Relaxed structures from a DFT study of Zr on Al's site in GaAlAs2 (P-4m2)

They can include metastable forms and reference structures, such as a clean host or a free molecule. Learned potentials proposed many of the starting structures, and made any amorphous part.

A periodic cell (Al11As24Ga12Zr, charge +1), relaxed in r2SCAN:
48
Lattice="-4.0142 -8.0284 -5.6691 4.0142 -8.0284 5.6691 -8.0284 4.0142 5.6691" pbc="T T T"
Al -6.068 -6.031 -2.829
Zr -2.004 -6.011 -2.81
As -2.023 -12.053 -1.435
As -6.029 -8.029 -1.421
As -6.018 -4.02 -1.44
As -2.008 -8.148 -1.327
As -2.007 -3.877 -1.323
Ga -8.026 -4.071 -0.043
Ga -4.065 -3.994 0.05
Ga -4.069 -8.043 0.051
As -0.108 -14.048 1.341
As -7.926 -2.01 1.331
As -4.027 -10.054 1.437
As -0.001 -10.051 1.437
As -8.018 -6.033 1.416
As -4.01 -6.019 1.431
As 0.008 -6.013 1.42
As -4.006 -1.987 1.44
As 0.005 -1.983 1.444
Al -6.034 -10.043 2.835
Al -2.016 -10.032 2.835
Al -10.021 -6.053 2.816
Al -6.019 -6.021 2.835
Al -1.995 -6.01 2.83
Al -5.992 -2.005 2.86
Al -2.001 -2.009 2.851
As -6.032 -12.052 4.233
As -6.021 -8.031 4.232
As -1.991 -8.021 4.223
As 1.989 -8.012 4.239
As -6.016 -4.02 4.245
As -2.004 -4.015 4.242
As -6.02 0.008 4.245
Ga -8.039 -7.983 5.623
Ga -3.998 -7.979 5.62
Ga -0.008 -8.026 5.673
Ga -7.977 -4.027 5.714
Ga -4.005 -4.012 5.663
Ga -0.007 -4.014 5.667
Ga -7.976 0.027 5.713
Ga -4.016 -0.011 5.669
As -4.013 -6.016 7.08
As -0.019 -6.022 7.08
As -4.015 -2.014 7.084
Al -6.015 -5.98 8.483
Al -2.014 -6.025 8.495
Al -6.014 -2.005 8.493
Ga -4.027 -4.054 11.296

A periodic cell (Al11As24Ga12Zr, charge -1, atomic moments summing to 1.1 μB), relaxed in r2SCAN:
48
Lattice="-4.0142 -8.0284 -5.6691 4.0142 -8.0284 5.6691 -8.0284 4.0142 5.6691" pbc="T T T"
Al -6.056 -6.035 -2.863
Zr -2.047 -6.005 -2.856
Al -1.997 -10.014 -2.812
As -2.036 -12.037 -1.461
As -5.984 -4.039 -1.452
As -6.01 -8.014 -1.407
As -1.997 -8.118 -1.311
As -1.989 -3.897 -1.307
Ga -4.013 -12.045 0.004
Ga -0.034 -12.026 -0.048
Ga 0.017 -8.055 0.05
Ga -8.024 -8.017 0.004
Ga -7.985 -4.03 -0.036
Ga -4.012 -8.06 0.062
Ga -4.012 -3.985 0.052
Ga 0.025 -3.963 0.051
As -0.161 -14.063 1.285
As -7.915 -2.012 1.332
As 0.012 -10.075 1.432
As -8.029 -6.014 1.42
As -4.019 -6.016 1.44
As 0.012 -6.005 1.413
As -4.033 -10.07 1.462
As -4.004 -1.975 1.459
As 0.019 -1.965 1.451
Al -1.995 -10.053 2.831
Al 2.008 -10.046 2.844
Al -6.025 -6.017 2.839
Al -1.988 -6.001 2.817
Al 2 -6.016 2.829
Al -6.01 -1.994 2.847
Al -6.04 -10.052 2.854
Al -1.987 -1.987 2.854
As -6.03 -12.064 4.243
As -6.025 -8.026 4.234
As -1.976 -8.016 4.194
As 1.986 -8.03 4.203
As -2.006 -4.007 4.246
As -6.026 -4.012 4.251
As -6.025 0.011 4.257
Ga 3.98 -8.063 5.622
Ga -3.97 -8.029 5.624
Ga 0.005 -8.032 5.663
Ga -4.018 -4.02 5.672
As -4.031 -6.035 7.07
As -0.043 -6.029 7.081
As -4.017 -2.007 7.087
Al -2.038 -6.027 8.496

A periodic cell (Al11As24Ga12Zr, charge -3), relaxed in r2SCAN:
48
Lattice="-4.0142 -8.0284 -5.6691 4.0142 -8.0284 5.6691 -8.0284 4.0142 5.6691" pbc="T T T"
Al -6.067 -6.042 -2.858
Zr -2.173 -5.983 -2.94
Al -2.027 -9.939 -2.817
As -2.037 -12.002 -1.496
As -5.953 -4.042 -1.462
As -5.997 -8.009 -1.388
As -1.984 -8.023 -1.348
As -1.975 -3.961 -1.319
Ga -3.992 -12.048 0.011
Ga -8.028 -8.011 0.013
Ga -7.955 -4.019 -0.019
Ga 0 -8.062 0.081
Ga -3.957 -8.039 0.092
Ga -3.971 -3.984 0.084
Ga 0.023 -3.947 0.084
As -0.261 -14.087 1.201
As -4.038 -10.078 1.449
As -0.007 -10.111 1.416
As -8.062 -6.012 1.42
As -0.001 -5.998 1.401
As -8.007 -2.008 1.356
As -4.052 -6.003 1.459
As -4.054 -1.957 1.464
As -0.023 -1.929 1.451
Al -6.044 -10.058 2.831
Al -1.995 -10.069 2.815
Al 1.99 -10.13 2.824
Al -6.054 -6.019 2.839
Al -1.996 -6 2.803
Al 1.982 -6.016 2.827
Al -6.068 -1.993 2.848
Al -2.022 -1.972 2.858
As -6.018 -12.066 4.222
As 1.98 -8.075 4.151
As -6.024 -8.033 4.212
As -1.969 -8.023 4.159
As -6.046 -4.015 4.247
As -2.003 -4.008 4.239
As -6.037 0.017 4.25
Ga -8.054 -8.011 5.61
Ga -3.952 -8.041 5.63
Ga 0.016 -8.036 5.651
Ga -4.023 -4.027 5.67
As -4.053 -6.038 7.059
As -0.056 -6.04 7.068
As -4.034 -2.011 7.074
Al -2.053 -6.026 8.477
Ga -4.044 -4.078 11.257

A periodic cell (Al11As24Ga12Zr, charge -3, atomic moments summing to 1 μB), relaxed in r2SCAN:
48
Lattice="-4.0142 -8.0284 -5.6691 4.0142 -8.0284 5.6691 -8.0284 4.0142 5.6691" pbc="T T T"
Zr -2.379 -5.964 -3.01
Al -2.007 -9.948 -2.822
Al -5.983 -6.04 -2.794
As -2.021 -11.992 -1.49
As -5.993 -8.03 -1.367
As -1.989 -7.991 -1.393
As -5.949 -4.028 -1.421
As -1.969 -3.978 -1.345
Ga -3.96 -12.064 0.039
Ga -0.001 -8.058 0.036
Ga -8.015 -8.012 0.03
Ga -7.944 -3.957 0.043
Ga -3.945 -8.054 0.062
Ga -3.939 -3.982 0.062
Ga 0.021 -3.959 0.067
As -0.398 -14.103 1.063
As -0.003 -10.096 1.416
As -8.029 -6.009 1.444
As -4.007 -6.014 1.448
As 0.019 -6.01 1.41
As -4.014 -10.074 1.474
As -8.053 -1.977 1.494
As -4.02 -1.965 1.485
As -0.002 -1.945 1.453
Al -1.977 -10.071 2.841
Al 1.989 -10.129 2.82
Al -6.003 -6.016 2.835
Al -1.973 -6.016 2.825
Al 1.999 -6.012 2.838
Al -6.017 -10.054 2.853
Al -6.031 -1.977 2.856
Al -1.998 -1.977 2.869
As 1.964 -8.084 4.142
As -5.988 -12.066 4.241
As -5.985 -8.022 4.221
As -1.96 -8.034 4.207
As -6.014 -4.01 4.247
As -1.966 -4.012 4.249
As -6.018 0.021 4.274
Ga -8.016 -7.994 5.591
Ga -3.948 -8.067 5.684
Ga 0.034 -8.027 5.682
Ga -3.993 -4.025 5.672
As -4.034 -6.032 7.088
As -0.013 -6.046 7.13
As -4.011 -2.012 7.103
Al -2.027 -6.027 8.499
Ga -4.036 -4.118 11.211

A periodic cell (Al11As24Ga12Zr, charge -2, atomic moments summing to 0.7 μB), relaxed in r2SCAN:
48
Lattice="-4.0142 -8.0284 -5.6691 4.0142 -8.0284 5.6691 -8.0284 4.0142 5.6691" pbc="T T T"
Al -6.061 -6.037 -2.861
Zr -2.116 -5.991 -2.852
Al -2.001 -9.996 -2.815
As -2.039 -12.027 -1.471
As -5.966 -4.039 -1.459
As -5.995 -8.012 -1.402
As -1.979 -8.094 -1.329
As -1.972 -3.9 -1.313
Ga -4.001 -12.046 0.017
Ga -8.015 -8.014 0.009
Ga -7.96 -4.014 -0.013
Ga 0.028 -8.065 0.057
Ga -3.976 -8.049 0.076
Ga -3.988 -3.981 0.063
Ga 0.038 -3.954 0.061
As -0.201 -14.07 1.265
As 0.007 -10.089 1.436
As -8.04 -6.017 1.429
As 0.011 -6.004 1.411
As -7.981 -2.009 1.38
As -4.034 -10.069 1.468
As -4.029 -6.006 1.457
As -4.028 -1.968 1.468
As 0.004 -1.956 1.461
Al -6.038 -10.058 2.846
Al -1.988 -10.062 2.825
Al -6.031 -6.02 2.838
Al -1.985 -6.003 2.812
Al -6.036 -1.995 2.846
Al -1.999 -1.982 2.855
As -6.016 -12.065 4.237
As -6.021 -8.03 4.221
As -1.97 -8.023 4.177
As 1.991 -8.04 4.184
As -6.022 -4.014 4.245
As -1.995 -4.008 4.241
As -6.02 0.012 4.253
Ga -8.053 -8.016 5.613
Ga -3.959 -8.047 5.634
Ga 0.016 -8.034 5.657
Ga -4.009 -4.028 5.671
As -4.038 -6.038 7.071
As -0.053 -6.037 7.084
As -4.017 -2.011 7.082
Al -6.017 -6.048 8.502
Al -2.043 -6.023 8.492
Al -6.026 -2 8.49
Ga -4.035 -4.055 11.281

A periodic cell (Al11As24Ga12Zr, charge -2, atomic moments summing to 1.5 μB), relaxed in r2SCAN:
48
Lattice="-4.0142 -8.0284 -5.6691 4.0142 -8.0284 5.6691 -8.0284 4.0142 5.6691" pbc="T T T"
Zr -2.285 -5.999 -3.002
Al -1.995 -9.951 -2.817
Al -6.017 -6.04 -2.81
As -2.036 -12 -1.491
As -5.992 -8.026 -1.376
As -1.977 -8.022 -1.355
As -5.968 -4.035 -1.417
As -1.966 -3.981 -1.351
Ga -3.981 -12.061 0.028
Ga -8.016 -8.011 0.019
Ga -7.975 -3.983 0.006
Ga -3.953 -3.989 0.041
Ga -3.959 -8.061 0.057
Ga 0.007 -8.047 0.051
Ga 0.015 -3.956 0.062
As -0.35 -14.069 1.108
As 0.005 -10.087 1.418
As -8.019 -6.002 1.431
As -3.999 -6.016 1.437
As 0.02 -6.006 1.417
As -7.98 -2.001 1.432
As -4.018 -10.077 1.472
As -3.997 -1.98 1.476
As 0.015 -1.942 1.454
Al -1.986 -10.068 2.845
Al 1.993 -10.102 2.837
Al -6.001 -6.009 2.836
Al -1.978 -6.014 2.831
Al 1.998 -6.018 2.841
Al -6.025 -10.053 2.859
Al -6.011 -1.985 2.857
Al -1.985 -1.979 2.869
As -6.011 -12.066 4.248
As 1.968 -8.068 4.17
As -5.998 -8.019 4.228
As -1.972 -8.032 4.218
As -6.018 -4.01 4.258
As -1.981 -4.01 4.257
As -6.02 0.015 4.273
Ga -8.05 -7.978 5.578
Ga -3.963 -8.056 5.668
Ga 0.019 -8.037 5.684
Ga -4.005 -4.021 5.674
As -4.029 -6.033 7.081
As -0.026 -6.044 7.114
As -4.013 -2.008 7.101
Al -2.032 -6.032 8.503
Ga -4.052 -4.091 11.243

A periodic cell (Al11As24Ga12Zr, atomic moments summing to 0.6 μB), relaxed in r2SCAN:
48
Lattice="-4.0142 -8.0284 -5.6691 4.0142 -8.0284 5.6691 -8.0284 4.0142 5.6691" pbc="T T T"
Al -6.038 -6.032 -2.856
Zr -2.029 -6.002 -2.809
As -2.022 -12.039 -1.453
As -5.989 -4.03 -1.455
As -6.011 -8.017 -1.418
As -1.994 -8.143 -1.306
As -1.992 -3.871 -1.298
Ga -7.995 -4.043 -0.052
Ga -4.01 -12.04 -0.005
Ga -4.034 -8.057 0.056
Ga -4.036 -3.978 0.054
As -0.113 -14.051 1.298
As -7.935 -2.015 1.318
As 0.017 -10.064 1.436
As -8.024 -6.02 1.408
As -4.012 -6.015 1.431
As 0.017 -6.008 1.415
As -4.025 -10.064 1.453
As -4.016 -1.972 1.454
As 0.012 -1.97 1.454
Al -6.035 -10.05 2.839
Al -1.995 -10.044 2.829
Al -10.017 -6.02 2.831
Al -6.022 -6.016 2.826
Al -1.988 -6.005 2.818
Al -6.02 -1.999 2.848
Al -1.998 -1.993 2.851
As -6.024 -12.063 4.227
As -6.02 -8.025 4.219
As -1.978 -8.019 4.201
As 1.998 -8.024 4.215
As -6.02 -4.016 4.243
As -1.999 -4.01 4.237
As -6.024 0.011 4.244
Ga -8.042 -7.996 5.613
Ga -3.982 -8.018 5.61
Ga 0.006 -8.029 5.658
Ga -7.988 -4.04 5.716
Ga -4.007 -4.017 5.659
Ga -7.983 0.047 5.718
Ga -4.011 0.002 5.66
As -4.015 -6.033 7.063
As -0.013 -6.025 7.073
As -4.011 -2.01 7.077
Al -6.005 -6.01 8.491
Al -2.015 -6.028 8.482
Al -6.013 -2.002 8.491
Ga -4.028 -4.048 11.288

A periodic cell (Al23As48Ga24Zr, charge +1), relaxed in r2SCAN:
96
Lattice="8.0284 0 -11.3381 4.0142 12.0426 -5.6691 8.0284 4.0142 11.3381" pbc="T T T"
As 10.032 8.032 -12.762
As 10.026 12.042 -12.759
As 14.052 11.937 -12.668
Ga 12.036 8.036 -11.348
Ga 11.99 12.028 -11.292
As 7.923 2.011 -10.004
As 8.025 6.035 -9.915
As 12.045 6.034 -9.917
As 8.026 10.037 -9.916
As 12.039 10.019 -9.899
As 16.056 14.046 -9.908
Zr 10.035 2.01 -8.5
Al 10.035 6.069 -8.517
Al 10.028 10.034 -8.505
Al 14.053 10.041 -8.494
As 6.012 4.02 -7.091
As 6.019 8.031 -7.092
As 10.037 8.045 -7.081
As 14.051 8.033 -7.089
As 6.023 12.044 -7.102
As 10.05 12.042 -7.106
As 14.049 12.047 -7.087
As 10.04 4.125 -7
Ga 8.023 8.031 -5.678
Ga 12.05 8.034 -5.668
Ga 8.041 11.997 -5.71
Ga 12.045 12.044 -5.667
Ga 16.058 12.043 -5.67
Ga 7.977 4.031 -5.627
Ga 12.098 4.031 -5.619
As 4.013 2.009 -4.251
As 12.041 10.039 -4.25
As 16.065 14.051 -4.252
As 8.027 2.009 -4.237
As 4.013 6.023 -4.25
As 8.027 6.042 -4.235
As 12.053 6.042 -4.226
As 4.012 10.027 -4.247
As 8.032 10.03 -4.245
As 16.055 10.039 -4.25
As 12.071 14.052 -4.25
Al 6.011 2.011 -2.836
Al 10.036 2.01 -2.824
Al 6.016 6.025 -2.84
Al 10.038 6.023 -2.827
Al 14.066 6.029 -2.828
Al 6.021 9.992 -2.846
Al 10.041 10.035 -2.836
Al 18.061 10.046 -2.844
Al 14.047 10.052 -2.845
Al 18.062 14.05 -2.835
Al 10.089 14.053 -2.82
Al 14.069 14.055 -2.831
As 2.008 4.022 -1.433
As 6.04 4.021 -1.435
As 10.034 4.018 -1.419
As 14.034 4.008 -1.437
As 6.022 8.014 -1.415
As 10.035 8.032 -1.423
As 14.033 8.047 -1.435
As 10.047 12.041 -1.421
As 14.052 12.049 -1.423
Ga 8.032 4.021 0.007
Ga 12.039 4.015 0.003
Ga 4.028 4.066 -0.043
Ga 8.033 8.025 0.001
Ga 12.036 8.036 0.003
Ga 16.044 8.086 -0.044
Ga 8.084 12.022 0.047
Ga 12.054 12.043 0.005
Ga 16.053 12.054 -0.005
As 4.124 2.011 1.34
As 8.023 6.025 1.424
As 12.019 6.025 1.418
As 8.04 10.015 1.445
As 12.044 10.038 1.424
As 12.044 14.051 1.42
Al 6.022 6.03 2.837
Al 10.023 6.024 2.84
Al 14.002 6.023 2.846
Al 10.049 10.031 2.849
Al 14.046 10.042 2.835
Al 10.041 14.04 2.831
Al 14.048 14.046 2.828
As 6.032 4.022 4.249
As 10.035 4.018 4.248
As 10.035 12.043 4.248
As 10.034 8.026 4.253
Ga 12.03 16.007 5.625
Ga 8.038 4.017 5.675
Ga 12.032 4.012 5.672
Ga 8.027 8.034 5.671
Ga 12.033 8.031 5.672
Ga 12.04 12.036 5.664
As 8.032 6.026 7.089
Al 10.037 6.025 8.494

A periodic cell (Al23As48Ga24Zr, charge -1, atomic moments summing to 1.1 μB), relaxed in r2SCAN:
96
Lattice="8.0284 0 -11.3381 4.0142 12.0426 -5.6691 8.0284 4.0142 11.3381" pbc="T T T"
Al 10.055 10.038 -14.166
As 10.039 8.029 -12.752
As 10.043 12.047 -12.758
As 14.054 11.922 -12.676
Ga 8.032 8.021 -11.328
Ga 12.044 8.016 -11.322
Ga 8.04 12.041 -11.338
Ga 12.044 12.009 -11.307
As 7.902 2.007 -10.003
As 8.036 6.019 -9.908
As 12.034 6.011 -9.909
As 8.026 10.035 -9.917
As 12.037 10.008 -9.889
As 16.05 14.043 -9.924
Zr 10.03 2.015 -8.502
Al 6.032 6.018 -8.495
Al 10.036 6.059 -8.479
Al 6.023 10.04 -8.498
Al 10.035 10.037 -8.505
Al 14.054 10.026 -8.491
As 6.032 4.01 -7.085
As 6.025 8.029 -7.086
As 14.048 8.022 -7.076
As 10.031 8.063 -7.079
As 6.026 12.04 -7.085
As 10.061 12.039 -7.119
As 14.062 12.043 -7.091
As 10.039 4.14 -6.998
Ga 4.031 4.006 -5.663
Ga 4.021 8.03 -5.658
Ga 8.031 8.039 -5.659
Ga 12.037 8.031 -5.659
Ga 8.068 12.038 -5.694
Ga 16.067 12.043 -5.665
Ga 12.048 12.053 -5.678
Ga 8.03 4.048 -5.63
Ga 12.049 4.049 -5.629
As 8.033 2.007 -4.25
As 12.03 10.052 -4.256
As 4.022 2.002 -4.24
As 4.013 6.017 -4.246
As 12.062 6.048 -4.206
As 8.021 6.053 -4.218
As 4.025 10.037 -4.246
As 8.027 10.043 -4.245
As 16.058 10.037 -4.242
As 12.086 14.05 -4.24
As 16.083 14.056 -4.247
Al 14.034 10.06 -2.851
Al 2.017 2.006 -2.822
Al 6.036 2.008 -2.841
Al 10.037 2.007 -2.838
Al 2.011 6.018 -2.826
Al 6.021 6.027 -2.832
Al 10.037 6.031 -2.821
Al 14.062 6.037 -2.811
Al 6.025 10.002 -2.816
Al 10.029 10.044 -2.832
Al 10.076 14.05 -2.842
Al 14.083 14.054 -2.831
As 6.048 4.024 -1.45
As 14.031 3.991 -1.454
As 2.01 4.016 -1.417
As 10.037 4.015 -1.422
As 6.014 8.003 -1.409
As 10.027 8.039 -1.412
As 14.03 8.067 -1.442
As 10.038 12.045 -1.415
As 14.054 12.049 -1.416
Ga 4.053 4.016 -0.026
Ga 8.03 4.01 0.001
Ga 12.044 4.022 -0.003
Ga 16.028 4.004 -0.028
Ga 8.019 8.021 0.011
Ga 12.037 8.032 0.002
Ga 16.029 8.04 -0.024
Ga 8.035 12.002 0.032
Ga 12.04 12.039 0.001
As 4.142 2.007 1.343
As 8.006 6.013 1.428
As 11.998 6.024 1.429
As 12.051 10.033 1.431
As 12.045 14.048 1.423
As 8.05 10.006 1.461
Al 6.005 6.015 2.846
Al 10.005 6.02 2.843
Al 14.013 6.022 2.821
Al 10.021 14.032 2.815
Al 10.053 10.022 2.859
As 6.019 4.011 4.259
As 10.039 4.015 4.256
As 10.043 8.02 4.268
As 10.045 12.04 4.253
Ga 8.025 4.017 5.672
Ga 8.03 8.024 5.682
As 8.036 6.02 7.106

A periodic cell (Al23As48Ga24Zr, atomic moments summing to 0.6 μB), relaxed in r2SCAN:
96
Lattice="8.0284 0 -11.3381 4.0142 12.0426 -5.6691 8.0284 4.0142 11.3381" pbc="T T T"
Al 10.048 10.037 -14.167
As 10.043 8.029 -12.755
As 10.046 12.043 -12.754
As 14.052 11.931 -12.656
Ga 8.034 8.024 -11.336
Ga 12.045 8.026 -11.329
Ga 8.035 12.039 -11.339
Ga 12.025 12.014 -11.286
As 7.919 2.008 -10.017
As 8.035 6.019 -9.912
As 12.043 6.016 -9.912
As 8.031 10.031 -9.92
As 12.041 10.009 -9.883
As 16.059 14.042 -9.91
Zr 10.034 2.01 -8.498
Al 6.032 6.02 -8.496
Al 10.039 6.051 -8.497
Al 6.025 10.03 -8.509
Al 10.033 10.026 -8.502
Al 14.058 10.031 -8.484
Al 14.056 14.051 -8.495
As 6.036 4.013 -7.083
As 6.028 8.029 -7.087
As 10.037 8.043 -7.076
As 14.054 8.023 -7.077
As 6.025 12.035 -7.102
As 10.057 12.034 -7.116
As 14.059 12.045 -7.084
As 10.042 4.129 -6.984
Ga 4.029 4.01 -5.662
Ga 4.024 8.028 -5.662
Ga 8.031 8.034 -5.661
Ga 12.047 8.029 -5.658
Ga 8.056 12.019 -5.71
Ga 12.044 12.049 -5.673
Ga 16.067 12.043 -5.665
Ga 8.014 4.046 -5.614
Ga 12.07 4.042 -5.616
As 12.035 10.046 -4.254
As 4.022 2.003 -4.246
As 8.032 2.009 -4.234
As 4.019 6.02 -4.246
As 12.06 6.045 -4.207
As 8.025 6.053 -4.212
As 4.022 10.038 -4.247
As 8.032 10.041 -4.244
As 16.06 10.038 -4.246
As 12.068 14.05 -4.241
As 16.075 14.052 -4.244
Al 14.042 10.056 -2.851
Al 2.016 2.006 -2.835
Al 6.025 2.009 -2.835
Al 2.012 6.026 -2.837
Al 6.019 6.035 -2.828
Al 10.041 6.029 -2.814
Al 14.069 6.032 -2.818
Al 6.025 10.011 -2.832
Al 10.036 10.04 -2.831
Al 10.067 14.05 -2.827
Al 14.072 14.051 -2.83
As 2.01 4.021 -1.431
As 6.046 4.026 -1.443
As 10.04 4.016 -1.413
As 14.034 3.997 -1.449
As 6.023 8.022 -1.406
As 10.035 8.038 -1.41
As 14.032 8.059 -1.443
As 10.035 12.042 -1.414
As 14.056 12.046 -1.419
Ga 4.041 4.037 -0.039
Ga 8.032 4.014 0.006
Ga 12.049 4.016 0.004
Ga 8.031 8.026 0.014
Ga 12.044 8.033 0.006
Ga 16.035 8.057 -0.041
Ga 8.053 12.006 0.048
Ga 12.046 12.038 0
As 4.128 2.006 1.329
As 8.021 6.018 1.43
As 12.024 6.023 1.427
As 12.054 10.035 1.43
As 12.047 14.045 1.418
As 8.051 10.01 1.465
Al 6.017 6.019 2.843
Al 10.025 6.021 2.842
Al 14.026 6.021 2.838
Al 10.036 14.033 2.824
Al 10.059 10.025 2.86
As 6.021 4.014 4.258
As 10.041 4.014 4.251
As 10.046 8.021 4.265
As 10.047 12.041 4.256
Ga 12.022 16.03 5.626
Ga 8.034 4.013 5.671
Ga 8.035 8.026 5.679
As 8.037 6.018 7.097

A periodic cell (Al11As24Ga12Zr, charge +1), relaxed in HSE06:
48
Lattice="-4.0142 -8.0284 -5.6691 4.0142 -8.0284 5.6691 -8.0284 4.0142 5.6691" pbc="T T T"
Al -6.059 -6.032 -2.83
Zr -2.002 -6.011 -2.806
As -2.019 -12.046 -1.435
As -6.027 -8.032 -1.426
As -6.018 -4.019 -1.443
As -2.01 -8.128 -1.343
As -2.004 -3.897 -1.337
Ga -4.067 -8.044 0.046
Ga -8.025 -4.06 -0.039
Ga -4.062 -3.998 0.045
As -7.945 -2.009 1.35
As -0.084 -14.053 1.357
As -4.028 -10.053 1.437
As -0.004 -10.045 1.433
As -8.017 -6.027 1.416
As -4.007 -6.021 1.428
As 0.009 -6.012 1.427
As -4.011 -1.99 1.44
As 0.005 -1.983 1.44
Al -6.035 -10.043 2.834
Al -2.017 -10.029 2.836
Al -10.022 -6.045 2.814
Al -6.016 -6.023 2.833
Al -1.995 -6.01 2.833
Al -2.002 -2.012 2.845
Al -5.998 -2.005 2.862
As -6.029 -12.05 4.236
As -6.027 -8.033 4.231
As -1.993 -8.018 4.228
As 1.989 -8.022 4.232
As -6.018 -4.023 4.244
As -2.006 -4.014 4.244
As -6.019 0.01 4.245
Ga -8.037 -7.989 5.631
Ga -4.005 -7.99 5.622
Ga -0.005 -8.025 5.674
Ga -7.983 -4.019 5.709
Ga -4.009 -4.012 5.666
Ga -0.006 -4.014 5.668
Ga -7.978 0.022 5.711
Ga -4.014 -0.007 5.671
As -4.011 -6.023 7.078
As -0.017 -6.02 7.084
As -4.016 -2.01 7.085
Al -6.016 -5.991 8.477
Al -2.014 -6.022 8.496
Al -6.012 -2.004 8.5
Ga -4.027 -4.051 11.296

A periodic cell (Al11As24Ga12Zr, charge -1, net moment 2 μB), relaxed in HSE06:
48
Lattice="-4.0142 -8.0284 -5.6691 4.0142 -8.0284 5.6691 -8.0284 4.0142 5.6691" pbc="T T T"
Al -6.044 -6.04 -2.861
Zr -2.052 -6.001 -2.866
Al -1.99 -10.006 -2.803
As -2.036 -12.037 -1.461
As -5.981 -4.038 -1.456
As -6.005 -8.022 -1.405
As -1.997 -8.096 -1.323
As -1.98 -3.921 -1.314
Ga -0.035 -12.036 -0.044
Ga 0.008 -8.068 0.048
Ga -8.028 -8.015 0
Ga -7.979 -4.025 -0.031
Ga -4.004 -3.977 0.041
Ga -4.003 -8.056 0.056
Ga 0.021 -3.954 0.055
As -0.145 -14.066 1.296
As -7.93 -2.011 1.34
As 0.015 -10.083 1.442
As -8.024 -6.014 1.426
As -4.014 -6.009 1.432
As 0.011 -6.009 1.402
As -4.04 -10.069 1.46
As -4.003 -1.974 1.462
As 0.027 -1.953 1.46
Al -2 -10.049 2.83
Al -6.017 -6.022 2.84
Al -1.986 -6.001 2.812
Al 1.997 -6.015 2.826
Al -6.014 -1.992 2.838
Al -6.045 -10.054 2.852
Al 2.009 -10.058 2.853
Al -1.985 -1.991 2.852
As -6.025 -8.033 4.237
As -1.982 -8.011 4.196
As 1.981 -8.03 4.196
As -6.035 -4.011 4.245
As -2.01 -4.01 4.246
As -6.023 -12.058 4.251
As -6.033 0.011 4.253
Ga 3.977 -8.054 5.62
Ga -3.975 -8.032 5.631
Ga 0.001 -8.03 5.662
Ga -4.025 -4.022 5.668
Ga -0.002 -4.022 5.675
As -4.03 -6.036 7.078
As -0.037 -6.032 7.092
As -4.021 -2.006 7.081
Al -2.036 -6.02 8.501

A periodic cell (Al11As24Ga12Zr, net moment 1 μB), relaxed in HSE06:
48
Lattice="-4.0142 -8.0284 -5.6691 4.0142 -8.0284 5.6691 -8.0284 4.0142 5.6691" pbc="T T T"
Al -6.04 -6.033 -2.849
Zr -2.032 -6.011 -2.806
As -5.996 -4.03 -1.452
As -2.026 -12.039 -1.45
As -6.015 -8.02 -1.415
As -1.999 -8.136 -1.312
As -1.995 -3.89 -1.31
Ga 0.033 -8.055 0.048
Ga -7.999 -4.039 -0.043
Ga -4.037 -8.053 0.057
Ga -4.037 -3.981 0.05
Ga 0.037 -3.97 0.052
As -0.106 -14.053 1.315
As -7.952 -2.015 1.334
As 0.009 -10.064 1.44
As -8.025 -6.02 1.413
As -4.016 -6.014 1.434
As 0.013 -6.011 1.42
As -4.032 -10.062 1.455
As -4.022 -1.978 1.458
As 0.006 -1.968 1.456
Al -6.041 -10.05 2.843
Al -2.004 -10.042 2.833
Al -10.022 -6.02 2.832
Al -6.024 -6.019 2.832
Al -1.993 -6.007 2.822
Al -6.027 -2 2.851
Al -2.004 -1.996 2.854
As -6.025 -12.061 4.233
As -6.024 -8.027 4.225
As -1.985 -8.018 4.208
As 1.991 -8.029 4.219
As -6.026 -4.017 4.245
As -2.007 -4.012 4.243
As -6.03 0.009 4.247
Ga -8.046 -8.002 5.62
Ga -3.988 -8.021 5.62
Ga -0.002 -8.031 5.666
Ga -4.015 -4.02 5.665
Ga -0.002 -4.012 5.668
Ga -4.016 0.003 5.664
As -4.016 -6.036 7.071
As -0.016 -6.025 7.079
As -4.016 -2.01 7.079
Al -6.011 -6.016 8.493
Al -2.018 -6.027 8.49
Al -6.017 -2.004 8.496
Ga -4.032 -4.042 11.292

A periodic cell (Al11As24Ga12Zr, charge -3), relaxed in HSE06:
48
Lattice="-4.0142 -8.0284 -5.6691 4.0142 -8.0284 5.6691 -8.0284 4.0142 5.6691" pbc="T T T"
Zr -2.196 -5.97 -2.974
Al -2.013 -9.915 -2.793
Al -6.047 -6.05 -2.848
As -2.04 -11.999 -1.497
As -5.958 -4.037 -1.465
As -5.988 -8.025 -1.384
As -1.984 -7.972 -1.351
As -1.968 -4.008 -1.317
Ga -8.031 -8.005 0.006
Ga -7.956 -4.024 -0.011
Ga -0.009 -8.072 0.08
Ga -3.952 -8.04 0.094
Ga -3.973 -3.979 0.075
Ga 0.02 -3.944 0.091
As -0.252 -14.089 1.197
As -4.05 -10.088 1.446
As 0.006 -10.116 1.431
As -8.058 -6.015 1.432
As 0.002 -6.004 1.391
As -8.023 -2.012 1.357
As -4.041 -5.998 1.451
As -4.063 -1.949 1.461
As 0 -1.923 1.463
Al 2 -10.156 2.843
Al -6.057 -10.059 2.829
Al -1.999 -10.064 2.81
Al -6.044 -6.023 2.84
Al -1.991 -5.999 2.799
Al 1.98 -6.015 2.828
Al -6.081 -1.99 2.844
Al -2.02 -1.974 2.844
As 1.978 -8.08 4.144
As -6.008 -12.059 4.228
As -6.02 -8.039 4.216
As -1.973 -8.02 4.163
As -6.056 -4.014 4.243
As -2.012 -4.005 4.232
As -6.047 0.018 4.25
Ga -8.054 -8.01 5.61
Ga -3.958 -8.043 5.639
Ga 0.016 -8.025 5.648
Ga -4.032 -4.029 5.665
Ga 0.012 -4.03 5.672
As -4.049 -6.039 7.066
As -0.038 -6.038 7.084
As -4.042 -2.007 7.062
Al -2.046 -6.02 8.482
Ga -4.043 -4.079 11.253
